Relaxed structures from a DFT study of an adlayer of CN on Si-terminated NbSi2(10-12)

They can include metastable forms and reference structures, such as a clean host or a free molecule. Learned potentials proposed many of the starting structures, and made any amorphous part.

A slab (CNNb27Si60), relaxed in rev-vdW-DF2 with the first 45 atoms held:
89
Lattice="14.3393 0 0 -4.658 10.7008 0 0 0 25" pbc="T T F"
Si 10.837 1.617 6
Si 6.56 2.243 6.037
Si -0.275 5.184 6
Si 9.787 5.81 6.037
Si 2.952 8.751 6
Si -1.325 9.377 6.037
Si 13.782 0.504 6.487
Si 2.67 4.071 6.487
Si 5.897 7.638 6.487
Nb 8.364 0.541 6.881
Si 4.105 1.081 6.863
Nb 11.592 4.108 6.881
Si 7.332 4.648 6.863
Nb 0.479 7.674 6.881
Si 10.559 8.215 6.863
Nb 0.284 2.986 7.313
Nb 3.511 6.553 7.313
Nb 6.738 10.12 7.313
Nb 1.702 0.082 7.744
Nb 4.929 3.648 7.744
Nb 8.156 7.215 7.744
Si 9.119 3.031 7.763
Si -1.993 6.598 7.763
Si 1.234 10.165 7.763
Si 12.238 1.901 8.138
Si 1.126 5.468 8.138
Si 4.353 9.035 8.138
Si 6.803 2.023 8.588
Si 2.526 2.649 8.626
Si 10.03 5.59 8.588
Si 5.753 6.216 8.626
Si -1.082 9.157 8.588
Si 8.981 9.783 8.626
Si 9.748 0.911 9.076
Si -1.364 4.478 9.076
Si 1.863 8.045 9.076
Nb 4.331 0.947 9.47
Si 0.071 1.487 9.451
Nb 7.558 4.514 9.47
Si 3.298 5.054 9.451
Nb 10.785 8.081 9.47
Si 6.525 8.621 9.451
Nb 10.589 3.393 9.901
Nb -0.523 6.96 9.901
Nb 2.704 10.526 9.901
Nb 12.002 0.488 10.325
Si 5.108 3.429 10.316
Nb 0.895 4.045 10.34
Si 8.31 6.99 10.313
Nb 4.12 7.623 10.308
Si -2.812 10.563 10.341
Si 8.218 2.303 10.71
Si 11.441 5.871 10.71
Si 0.358 9.408 10.697
Si 2.8 2.477 11.123
Si 12.833 3.099 11.222
Si 5.975 5.995 11.233
Si 1.705 6.621 11.188
Si 9.206 9.552 11.202
Si 4.96 10.207 11.182
Si 5.701 1.293 11.707
Si 8.939 4.886 11.706
Si -2.188 8.485 11.724
Nb 0.313 1.38 12.036
Nb 3.569 4.983 12.018
Nb 6.752 8.508 12.05
Si 10.441 1.891 12.171
Si -0.698 5.453 12.245
Si 2.574 9.056 12.207
Nb 6.606 3.763 12.405
Nb 9.807 7.323 12.384
Nb 3.243 0.301 12.514
Nb 7.943 0.878 12.868
Nb 11.181 4.44 12.867
Si 4.384 7.415 12.938
Nb 0.074 8.044 12.88
Si 12.393 0.093 12.993
Si 1.289 4.163 12.991
Si 4.301 2.736 13.147
Si 7.428 6.196 13.198
Si -3.848 9.693 13.296
C 2.062 1.658 13.575
Si 12.538 2.387 13.585
Si 8.919 3.269 13.597
Si 2.025 6.539 13.621
Si -2.196 6.864 13.615
Si 4.932 9.778 13.585
Si 1.003 10.43 13.626
N 1.214 2.559 13.857

A slab (CNNb27Si60), relaxed in rev-vdW-DF2 with the first 45 atoms held:
89
Lattice="14.3393 0 0 -4.658 10.7008 0 0 0 25" pbc="T T F"
Si 10.837 1.617 6
Si 6.56 2.243 6.037
Si -0.275 5.184 6
Si 9.787 5.81 6.037
Si 2.952 8.751 6
Si -1.325 9.377 6.037
Si 13.782 0.504 6.487
Si 2.67 4.071 6.487
Si 5.897 7.638 6.487
Nb 8.364 0.541 6.881
Si 4.105 1.081 6.863
Nb 11.592 4.108 6.881
Si 7.332 4.648 6.863
Nb 0.479 7.674 6.881
Si 10.559 8.215 6.863
Nb 0.284 2.986 7.313
Nb 3.511 6.553 7.313
Nb 6.738 10.12 7.313
Nb 1.702 0.082 7.744
Nb 4.929 3.648 7.744
Nb 8.156 7.215 7.744
Si 9.119 3.031 7.763
Si -1.993 6.598 7.763
Si 1.234 10.165 7.763
Si 12.238 1.901 8.138
Si 1.126 5.468 8.138
Si 4.353 9.035 8.138
Si 6.803 2.023 8.588
Si 2.526 2.649 8.626
Si 10.03 5.59 8.588
Si 5.753 6.216 8.626
Si -1.082 9.157 8.588
Si 8.981 9.783 8.626
Si 9.748 0.911 9.076
Si -1.364 4.478 9.076
Si 1.863 8.045 9.076
Nb 4.331 0.947 9.47
Si 0.071 1.487 9.451
Nb 7.558 4.514 9.47
Si 3.298 5.054 9.451
Nb 10.785 8.081 9.47
Si 6.525 8.621 9.451
Nb 10.589 3.393 9.901
Nb -0.523 6.96 9.901
Nb 2.704 10.526 9.901
Nb 12.005 0.489 10.304
Si 5.097 3.43 10.347
Nb 0.891 4.071 10.309
Si 8.311 6.984 10.326
Nb 4.12 7.628 10.309
Si -2.808 10.552 10.318
Si 8.215 2.308 10.717
Si 11.44 5.876 10.709
Si 0.335 9.425 10.725
Si 4.958 10.172 11.145
Si 2.714 2.426 11.197
Si 12.839 3.064 11.165
Si 1.722 6.638 11.198
Si 5.939 5.979 11.259
Si 9.173 9.558 11.255
Si 5.698 1.28 11.61
Si 8.919 4.864 11.733
Si -2.179 8.46 11.718
Nb 0.307 1.378 12.036
Nb 3.528 4.942 12.037
Nb 6.759 8.505 12.043
Si 10.464 1.891 12.184
Si -0.655 5.47 12.22
Si 2.562 9.051 12.249
Nb 3.322 0.228 12.416
Nb 9.802 7.326 12.413
Nb 6.552 3.69 12.575
Si 12.26 0.261 12.934
Nb 7.945 0.912 12.859
Si 1.155 3.782 12.947
Nb 11.209 4.455 12.854
Si 4.353 7.369 12.945
Nb 0.078 8 12.881
Si 4.071 2.651 13.22
Si 7.426 6.221 13.201
Si -3.694 9.766 13.204
Si 12.871 2.655 13.567
Si 1.661 6.126 13.597
Si -2.2 6.874 13.621
Si 4.988 9.794 13.554
Si 0.907 10.44 13.617
Si 9.026 3.29 13.657
C 6.416 2.234 14.101
N 6.438 1.063 14.58

A slab (CNNb27Si60), relaxed in rev-vdW-DF2 with the first 45 atoms held:
89
Lattice="14.3393 0 0 -4.658 10.7008 0 0 0 25" pbc="T T F"
Si 10.837 1.617 6
Si 6.56 2.243 6.037
Si -0.275 5.184 6
Si 9.787 5.81 6.037
Si 2.952 8.751 6
Si -1.325 9.377 6.037
Si 13.782 0.504 6.487
Si 2.67 4.071 6.487
Si 5.897 7.638 6.487
Nb 8.364 0.541 6.881
Si 4.105 1.081 6.863
Nb 11.592 4.108 6.881
Si 7.332 4.648 6.863
Nb 0.479 7.674 6.881
Si 10.559 8.215 6.863
Nb 0.284 2.986 7.313
Nb 3.511 6.553 7.313
Nb 6.738 10.12 7.313
Nb 1.702 0.082 7.744
Nb 4.929 3.648 7.744
Nb 8.156 7.215 7.744
Si 9.119 3.031 7.763
Si -1.993 6.598 7.763
Si 1.234 10.165 7.763
Si 12.238 1.901 8.138
Si 1.126 5.468 8.138
Si 4.353 9.035 8.138
Si 6.803 2.023 8.588
Si 2.526 2.649 8.626
Si 10.03 5.59 8.588
Si 5.753 6.216 8.626
Si -1.082 9.157 8.588
Si 8.981 9.783 8.626
Si 9.748 0.911 9.076
Si -1.364 4.478 9.076
Si 1.863 8.045 9.076
Nb 4.331 0.947 9.47
Si 0.071 1.487 9.451
Nb 7.558 4.514 9.47
Si 3.298 5.054 9.451
Nb 10.785 8.081 9.47
Si 6.525 8.621 9.451
Nb 10.589 3.393 9.901
Nb -0.523 6.96 9.901
Nb 2.704 10.526 9.901
Nb 12.003 0.489 10.328
Si 5.111 3.435 10.325
Nb 0.894 4.055 10.301
Si 8.301 6.99 10.316
Nb 4.117 7.625 10.303
Si -2.802 10.558 10.356
Si 8.218 2.299 10.712
Si 11.458 5.86 10.702
Si 0.357 9.42 10.684
Si 9.26 9.565 11.118
Si 2.814 2.476 11.15
Si 12.851 3.043 11.185
Si 1.707 6.616 11.16
Si 4.952 10.184 11.176
Si 5.955 6 11.263
Si 5.696 1.313 11.746
Si 8.928 4.881 11.712
Si -2.188 8.45 11.688
Nb 3.519 4.962 12.038
Nb 6.797 8.52 12.07
Nb 0.4 1.341 12.215
Si 10.432 1.933 12.187
Si -0.689 5.479 12.21
Si 2.594 9.026 12.197
Nb 3.371 0.238 12.403
Nb 6.586 3.761 12.436
Nb 9.793 7.299 12.4
Nb 7.965 0.886 12.874
Si 1.116 3.932 12.901
Nb 11.198 4.446 12.851
Si 4.413 7.412 12.935
Nb 0.072 8.038 12.854
Si 12.215 0.272 12.991
Si 4.196 2.752 13.233
Si 7.41 6.163 13.234
Si 9.537 9.585 13.483
C 1.92 1.477 13.642
Si 12.772 2.607 13.629
Si 8.921 3.293 13.613
Si 1.84 6.345 13.586
Si -2.192 6.865 13.614
Si 5.009 9.826 13.591
Si 1.078 10.369 13.601
N 3.056 1.652 14.194

A slab (CNNb27Si60), relaxed in rev-vdW-DF2 with the first 45 atoms held:
89
Lattice="14.3393 0 0 -4.658 10.7008 0 0 0 25" pbc="T T F"
Si 10.837 1.617 6
Si 6.56 2.243 6.037
Si -0.275 5.184 6
Si 9.787 5.81 6.037
Si 2.952 8.751 6
Si -1.325 9.377 6.037
Si 13.782 0.504 6.487
Si 2.67 4.071 6.487
Si 5.897 7.638 6.487
Nb 8.364 0.541 6.881
Si 4.105 1.081 6.863
Nb 11.592 4.108 6.881
Si 7.332 4.648 6.863
Nb 0.479 7.674 6.881
Si 10.559 8.215 6.863
Nb 0.284 2.986 7.313
Nb 3.511 6.553 7.313
Nb 6.738 10.12 7.313
Nb 1.702 0.082 7.744
Nb 4.929 3.648 7.744
Nb 8.156 7.215 7.744
Si 9.119 3.031 7.763
Si -1.993 6.598 7.763
Si 1.234 10.165 7.763
Si 12.238 1.901 8.138
Si 1.126 5.468 8.138
Si 4.353 9.035 8.138
Si 6.803 2.023 8.588
Si 2.526 2.649 8.626
Si 10.03 5.59 8.588
Si 5.753 6.216 8.626
Si -1.082 9.157 8.588
Si 8.981 9.783 8.626
Si 9.748 0.911 9.076
Si -1.364 4.478 9.076
Si 1.863 8.045 9.076
Nb 4.331 0.947 9.47
Si 0.071 1.487 9.451
Nb 7.558 4.514 9.47
Si 3.298 5.054 9.451
Nb 10.785 8.081 9.47
Si 6.525 8.621 9.451
Nb 10.589 3.393 9.901
Nb -0.523 6.96 9.901
Nb 2.704 10.526 9.901
Nb 11.996 0.495 10.296
Si 5.087 3.427 10.32
Nb 0.895 4.056 10.311
Si 8.31 6.994 10.325
Nb 4.119 7.625 10.311
Si -2.796 10.575 10.335
Si 8.217 2.312 10.707
Si 11.444 5.875 10.715
Si 0.335 9.433 10.738
Si 1.742 6.596 11.142
Si 12.836 3.052 11.173
Si 9.168 9.565 11.215
Si 4.949 10.193 11.168
Si 2.728 2.42 11.261
Si 5.959 6.002 11.261
Si -2.189 8.468 11.636
Si 5.717 1.322 11.692
Si 8.932 4.905 11.715
Nb 0.302 1.367 12.042
Nb 3.545 4.939 12.04
Nb 6.764 8.516 12.035
Si 10.459 1.893 12.202
Si -0.612 5.432 12.209
Si 2.575 9.035 12.215
Nb 6.582 3.77 12.405
Nb 9.808 7.366 12.42
Nb 3.356 0.173 12.481
Si 12.25 0.208 12.932
Nb 7.984 0.893 12.852
Nb 11.19 4.422 12.859
Si 4.374 7.388 12.946
Nb 0.056 8.054 12.941
Si 1.181 3.759 12.961
Si 4.215 2.633 13.216
Si 7.437 6.206 13.218
Si -3.68 9.816 13.314
Si -2.225 6.771 13.511
Si 12.785 2.561 13.571
Si 8.92 3.297 13.603
Si 1.726 6.166 13.559
Si 4.976 9.778 13.572
Si 1.101 10.494 13.649
C -1.19 9.153 14.212
N -2.156 9.893 14.462

A slab (CNNb27Si60), relaxed in rev-vdW-DF2 with the first 45 atoms held:
89
Lattice="14.3393 0 0 -4.658 10.7008 0 0 0 25" pbc="T T F"
Si 10.837 1.617 6
Si 6.56 2.243 6.037
Si -0.275 5.184 6
Si 9.787 5.81 6.037
Si 2.952 8.751 6
Si -1.325 9.377 6.037
Si 13.782 0.504 6.487
Si 2.67 4.071 6.487
Si 5.897 7.638 6.487
Nb 8.364 0.541 6.881
Si 4.105 1.081 6.863
Nb 11.592 4.108 6.881
Si 7.332 4.648 6.863
Nb 0.479 7.674 6.881
Si 10.559 8.215 6.863
Nb 0.284 2.986 7.313
Nb 3.511 6.553 7.313
Nb 6.738 10.12 7.313
Nb 1.702 0.082 7.744
Nb 4.929 3.648 7.744
Nb 8.156 7.215 7.744
Si 9.119 3.031 7.763
Si -1.993 6.598 7.763
Si 1.234 10.165 7.763
Si 12.238 1.901 8.138
Si 1.126 5.468 8.138
Si 4.353 9.035 8.138
Si 6.803 2.023 8.588
Si 2.526 2.649 8.626
Si 10.03 5.59 8.588
Si 5.753 6.216 8.626
Si -1.082 9.157 8.588
Si 8.981 9.783 8.626
Si 9.748 0.911 9.076
Si -1.364 4.478 9.076
Si 1.863 8.045 9.076
Nb 4.331 0.947 9.47
Si 0.071 1.487 9.451
Nb 7.558 4.514 9.47
Si 3.298 5.054 9.451
Nb 10.785 8.081 9.47
Si 6.525 8.621 9.451
Nb 10.589 3.393 9.901
Nb -0.523 6.96 9.901
Nb 2.704 10.526 9.901
Nb 12.014 0.494 10.312
Si 5.089 3.426 10.315
Nb 0.888 4.058 10.309
Si 8.312 7.001 10.331
Nb 4.116 7.627 10.325
Si -2.802 10.558 10.321
Si 8.216 2.302 10.706
Si 11.457 5.87 10.702
Si 0.331 9.435 10.707
Si 12.836 3.064 11.173
Si 1.707 6.625 11.172
Si 4.943 10.181 11.201
Si 2.706 2.417 11.257
Si 5.951 5.995 11.28
Si 9.186 9.551 11.253
Si 8.969 4.856 11.642
Si 5.706 1.327 11.722
Si -2.176 8.47 11.71
Nb 3.524 4.935 12.025
Nb 6.774 8.519 12.034
Nb 0.29 1.364 12.055
Si 10.446 1.96 12.186
Si -0.668 5.469 12.2
Si 2.55 9.069 12.228
Nb 3.351 0.201 12.409
Nb 6.567 3.769 12.404
Nb 9.838 7.312 12.4
Nb 7.985 0.903 12.849
Si 1.15 3.799 12.944
Nb 11.183 4.479 12.866
Nb 0.079 8.02 12.859
Si 12.18 0.334 12.961
Si 4.065 7.326 12.999
Si 4.199 2.636 13.199
Si -3.701 9.75 13.229
Si 7.513 6.231 13.342
Si 12.853 2.685 13.585
Si 8.898 3.325 13.615
Si 1.69 6.151 13.586
Si -2.184 6.882 13.608
Si 1.033 10.446 13.618
Si 5.235 10.064 13.74
C 5.492 8.173 13.919
N 6.687 7.59 14.095

A slab (C4N4Nb27Si60), relaxed in rev-vdW-DF2 with the first 45 atoms held:
95
Lattice="14.3393 0 0 -4.658 10.7008 0 0 0 25" pbc="T T F"
Si 10.837 1.617 6
Si 6.56 2.243 6.037
Si -0.275 5.184 6
Si 9.787 5.81 6.037
Si 2.952 8.751 6
Si -1.325 9.377 6.037
Si 13.782 0.504 6.487
Si 2.67 4.071 6.487
Si 5.897 7.638 6.487
Nb 8.364 0.541 6.881
Si 4.105 1.081 6.863
Nb 11.592 4.108 6.881
Si 7.332 4.648 6.863
Nb 0.479 7.674 6.881
Si 10.559 8.215 6.863
Nb 0.284 2.986 7.313
Nb 3.511 6.553 7.313
Nb 6.738 10.12 7.313
Nb 1.702 0.082 7.744
Nb 4.929 3.648 7.744
Nb 8.156 7.215 7.744
Si 9.119 3.031 7.763
Si -1.993 6.598 7.763
Si 1.234 10.165 7.763
Si 12.238 1.901 8.138
Si 1.126 5.468 8.138
Si 4.353 9.035 8.138
Si 6.803 2.023 8.588
Si 2.526 2.649 8.626
Si 10.03 5.59 8.588
Si 5.753 6.216 8.626
Si -1.082 9.157 8.588
Si 8.981 9.783 8.626
Si 9.748 0.911 9.076
Si -1.364 4.478 9.076
Si 1.863 8.045 9.076
Nb 4.331 0.947 9.47
Si 0.071 1.487 9.451
Nb 7.558 4.514 9.47
Si 3.298 5.054 9.451
Nb 10.785 8.081 9.47
Si 6.525 8.621 9.451
Nb 10.589 3.393 9.901
Nb -0.523 6.96 9.901
Nb 2.704 10.526 9.901
Nb 11.987 0.486 10.318
Si 5.097 3.435 10.332
Nb 0.901 4.055 10.322
Si 8.317 6.999 10.327
Nb 4.124 7.629 10.313
Si -2.822 10.575 10.333
Si 8.209 2.322 10.703
Si 11.438 5.876 10.702
Si 0.334 9.408 10.723
Si 4.939 10.173 11.144
Si 12.833 3.038 11.183
Si 5.939 5.975 11.243
Si 1.75 6.563 11.178
Si 9.167 9.563 11.243
Si 2.713 2.417 11.257
Si 5.732 1.256 11.546
Si -2.175 8.446 11.622
Si 8.918 4.882 11.75
Nb 3.584 4.934 12.042
Nb 6.71 8.474 12.037
Nb 0.3 1.368 12.05
Si 10.433 1.912 12.192
Si -0.635 5.505 12.195
Si 2.555 9.097 12.171
Nb 3.351 0.154 12.427
Nb 9.796 7.358 12.448
Nb 6.574 3.695 12.519
Nb 11.207 4.446 12.816
Nb 7.903 0.954 12.867
Nb 0.082 8.064 12.941
Si 11.906 0.152 12.993
Si 0.841 3.808 13.045
Si 4.287 7.494 12.975
Si 7.414 6.214 13.194
Si 4.139 2.56 13.37
Si -3.706 9.716 13.533
Si -2.242 6.77 13.568
Si 4.971 9.836 13.592
Si 0.972 10.47 13.601
Si 13.002 2.842 13.747
Si 9.029 3.298 13.671
Si 2.049 6.477 13.75
C 13.307 0.972 13.9
C 2.314 4.595 13.933
N 0.199 0.476 14.117
C 6.287 2.285 14.07
N 3.532 4.027 14.121
C -1.172 9.131 14.202
N -2.138 9.884 14.448
N 6.425 1.108 14.575

A slab (C4N4Nb27Si60), relaxed in rev-vdW-DF2 with the first 45 atoms held:
95
Lattice="14.3393 0 0 -4.658 10.7008 0 0 0 25" pbc="T T F"
Si 10.837 1.617 6
Si 6.56 2.243 6.037
Si -0.275 5.184 6
Si 9.787 5.81 6.037
Si 2.952 8.751 6
Si -1.325 9.377 6.037
Si 13.782 0.504 6.487
Si 2.67 4.071 6.487
Si 5.897 7.638 6.487
Nb 8.364 0.541 6.881
Si 4.105 1.081 6.863
Nb 11.592 4.108 6.881
Si 7.332 4.648 6.863
Nb 0.479 7.674 6.881
Si 10.559 8.215 6.863
Nb 0.284 2.986 7.313
Nb 3.511 6.553 7.313
Nb 6.738 10.12 7.313
Nb 1.702 0.082 7.744
Nb 4.929 3.648 7.744
Nb 8.156 7.215 7.744
Si 9.119 3.031 7.763
Si -1.993 6.598 7.763
Si 1.234 10.165 7.763
Si 12.238 1.901 8.138
Si 1.126 5.468 8.138
Si 4.353 9.035 8.138
Si 6.803 2.023 8.588
Si 2.526 2.649 8.626
Si 10.03 5.59 8.588
Si 5.753 6.216 8.626
Si -1.082 9.157 8.588
Si 8.981 9.783 8.626
Si 9.748 0.911 9.076
Si -1.364 4.478 9.076
Si 1.863 8.045 9.076
Nb 4.331 0.947 9.47
Si 0.071 1.487 9.451
Nb 7.558 4.514 9.47
Si 3.298 5.054 9.451
Nb 10.785 8.081 9.47
Si 6.525 8.621 9.451
Nb 10.589 3.393 9.901
Nb -0.523 6.96 9.901
Nb 2.704 10.526 9.901
Nb 11.991 0.484 10.323
Si 5.076 3.429 10.319
Nb 0.898 4.048 10.322
Si 8.328 7.015 10.341
Nb 4.119 7.638 10.309
Si -2.811 10.576 10.342
Si 8.232 2.293 10.709
Si 11.429 5.879 10.707
Si 0.334 9.431 10.714
Si 12.836 3.021 11.169
Si 5.946 5.976 11.196
Si 1.745 6.574 11.159
Si 9.161 9.543 11.242
Si 4.933 10.187 11.173
Si 2.722 2.411 11.3
Si 5.756 1.294 11.62
Si 8.922 4.862 11.616
Si -2.186 8.427 11.639
Nb 3.573 4.95 12.041
Nb 6.717 8.466 12.026
Nb 0.3 1.36 12.059
Si -0.643 5.489 12.138
Si 10.419 1.948 12.239
Si 2.535 9.097 12.182
Nb 3.369 0.142 12.445
Nb 6.574 3.769 12.393
Nb 9.778 7.275 12.597
Nb 11.158 4.48 12.837
Nb 7.965 0.897 12.873
Nb 0.09 8.077 12.907
Si 11.873 0.138 13.008
Si 0.8 3.806 13.039
Si 4.31 7.475 12.965
Si 7.285 6.187 13.252
Si 4.293 2.648 13.361
Si -3.686 9.722 13.546
Si 8.791 3.323 13.633
Si -2.108 6.748 13.625
Si 4.954 9.777 13.622
Si 12.981 2.836 13.728
Si 2.041 6.497 13.716
Si 1.056 10.562 13.666
C 13.29 0.962 13.894
C 2.264 4.608 13.925
N 0.184 0.468 14.117
N 3.467 4.029 14.066
C 9.617 5.812 14.097
C -1.114 9.18 14.186
N -2.108 9.904 14.434
N 9.671 4.64 14.579

A slab (C4N4Nb27Si60), relaxed in rev-vdW-DF2 with the first 45 atoms held:
95
Lattice="14.3393 0 0 -4.658 10.7008 0 0 0 25" pbc="T T F"
Si 10.837 1.617 6
Si 6.56 2.243 6.037
Si -0.275 5.184 6
Si 9.787 5.81 6.037
Si 2.952 8.751 6
Si -1.325 9.377 6.037
Si 13.782 0.504 6.487
Si 2.67 4.071 6.487
Si 5.897 7.638 6.487
Nb 8.364 0.541 6.881
Si 4.105 1.081 6.863
Nb 11.592 4.108 6.881
Si 7.332 4.648 6.863
Nb 0.479 7.674 6.881
Si 10.559 8.215 6.863
Nb 0.284 2.986 7.313
Nb 3.511 6.553 7.313
Nb 6.738 10.12 7.313
Nb 1.702 0.082 7.744
Nb 4.929 3.648 7.744
Nb 8.156 7.215 7.744
Si 9.119 3.031 7.763
Si -1.993 6.598 7.763
Si 1.234 10.165 7.763
Si 12.238 1.901 8.138
Si 1.126 5.468 8.138
Si 4.353 9.035 8.138
Si 6.803 2.023 8.588
Si 2.526 2.649 8.626
Si 10.03 5.59 8.588
Si 5.753 6.216 8.626
Si -1.082 9.157 8.588
Si 8.981 9.783 8.626
Si 9.748 0.911 9.076
Si -1.364 4.478 9.076
Si 1.863 8.045 9.076
Nb 4.331 0.947 9.47
Si 0.071 1.487 9.451
Nb 7.558 4.514 9.47
Si 3.298 5.054 9.451
Nb 10.785 8.081 9.47
Si 6.525 8.621 9.451
Nb 10.589 3.393 9.901
Nb -0.523 6.96 9.901
Nb 2.704 10.526 9.901
Nb 11.997 0.484 10.316
Si 5.089 3.429 10.337
Nb 0.901 4.06 10.304
Si 8.331 7.009 10.349
Nb 4.116 7.629 10.306
Si -2.814 10.564 10.343
Si 8.214 2.299 10.715
Si 11.427 5.885 10.701
Si 0.331 9.418 10.733
Si 1.751 6.591 11.129
Si 4.947 10.171 11.149
Si 2.717 2.4 11.204
Si 12.854 3.016 11.161
Si 5.925 5.964 11.209
Si 9.169 9.55 11.251
Si 5.695 1.298 11.605
Si 8.905 4.841 11.642
Si -2.185 8.433 11.641
Nb 6.731 8.484 12.039
Nb 0.319 1.362 12.05
Nb 3.515 4.913 12.06
Si -0.616 5.468 12.125
Si 10.452 1.919 12.212
Si 2.586 9.045 12.216
Nb 3.344 0.172 12.447
Nb 6.507 3.713 12.573
Nb 9.786 7.258 12.608
Nb 11.198 4.477 12.81
Nb 7.935 0.925 12.87
Si 4.358 7.4 12.944
Si 11.93 0.184 13.005
Si 1.088 3.881 12.963
Nb 0.081 8.073 12.965
Si 7.296 6.21 13.238
Si 4.033 2.622 13.264
Si -3.699 9.739 13.539
Si 8.927 3.289 13.612
Si 1.824 6.273 13.58
Si -2.114 6.751 13.589
Si 4.976 9.792 13.59
Si 0.999 10.477 13.57
Si -1.227 2.921 13.702
C 13.339 1.032 13.906
N 0.21 0.495 14.136
C 6.345 2.254 14.102
C 9.673 5.788 14.121
C -1.15 9.175 14.236
N -2.135 9.891 14.48
N 6.415 1.101 14.62
N 9.721 4.625 14.611

A slab (C4N4Nb27Si60), relaxed in rev-vdW-DF2 with the first 45 atoms held:
95
Lattice="14.3393 0 0 -4.658 10.7008 0 0 0 25" pbc="T T F"
Si 10.837 1.617 6
Si 6.56 2.243 6.037
Si -0.275 5.184 6
Si 9.787 5.81 6.037
Si 2.952 8.751 6
Si -1.325 9.377 6.037
Si 13.782 0.504 6.487
Si 2.67 4.071 6.487
Si 5.897 7.638 6.487
Nb 8.364 0.541 6.881
Si 4.105 1.081 6.863
Nb 11.592 4.108 6.881
Si 7.332 4.648 6.863
Nb 0.479 7.674 6.881
Si 10.559 8.215 6.863
Nb 0.284 2.986 7.313
Nb 3.511 6.553 7.313
Nb 6.738 10.12 7.313
Nb 1.702 0.082 7.744
Nb 4.929 3.648 7.744
Nb 8.156 7.215 7.744
Si 9.119 3.031 7.763
Si -1.993 6.598 7.763
Si 1.234 10.165 7.763
Si 12.238 1.901 8.138
Si 1.126 5.468 8.138
Si 4.353 9.035 8.138
Si 6.803 2.023 8.588
Si 2.526 2.649 8.626
Si 10.03 5.59 8.588
Si 5.753 6.216 8.626
Si -1.082 9.157 8.588
Si 8.981 9.783 8.626
Si 9.748 0.911 9.076
Si -1.364 4.478 9.076
Si 1.863 8.045 9.076
Nb 4.331 0.947 9.47
Si 0.071 1.487 9.451
Nb 7.558 4.514 9.47
Si 3.298 5.054 9.451
Nb 10.785 8.081 9.47
Si 6.525 8.621 9.451
Nb 10.589 3.393 9.901
Nb -0.523 6.96 9.901
Nb 2.704 10.526 9.901
Nb 12.014 0.489 10.336
Si 5.092 3.434 10.331
Nb 0.891 4.067 10.302
Si 8.316 7.002 10.335
Nb 4.113 7.625 10.324
Si -2.811 10.556 10.325
Si 8.208 2.29 10.716
Si 11.431 5.883 10.699
Si 0.346 9.423 10.708
Si 2.719 2.401 11.191
Si 12.836 3.032 11.171
Si 1.711 6.626 11.17
Si 4.947 10.159 11.19
Si 5.926 5.975 11.253
Si 9.184 9.554 11.292
Si 5.694 1.281 11.622
Si 8.936 4.796 11.593
Si -2.142 8.417 11.653
Nb 0.339 1.399 12.041
Nb 3.489 4.89 12.027
Nb 6.773 8.498 12.047
Si 10.421 1.978 12.194
Si -0.694 5.517 12.151
Si 2.547 9.076 12.259
Nb 3.343 0.19 12.397
Nb 9.797 7.245 12.506
Nb 6.495 3.699 12.568
Nb 7.93 0.92 12.863
Nb 11.162 4.529 12.858
Nb 0.085 8.028 12.874
Si 11.861 0.27 13.049
Si 1.069 3.926 12.96
Si 4.056 7.269 12.998
Si 4.029 2.605 13.262
Si 7.368 6.171 13.349
Si -3.614 9.821 13.352
Si 1.754 6.229 13.617
Si 0.913 10.454 13.634
Si -1.208 2.974 13.706
Si 8.898 3.294 13.676
Si -2.106 6.916 13.661
Si 5.101 9.962 13.77
C 13.335 1.07 13.911
C 5.467 8.093 13.915
N 0.194 0.494 14.054
C 6.335 2.244 14.081
C 9.561 5.857 14.088
N 6.71 7.595 14.151
N 6.409 1.086 14.598
N 9.686 4.69 14.6
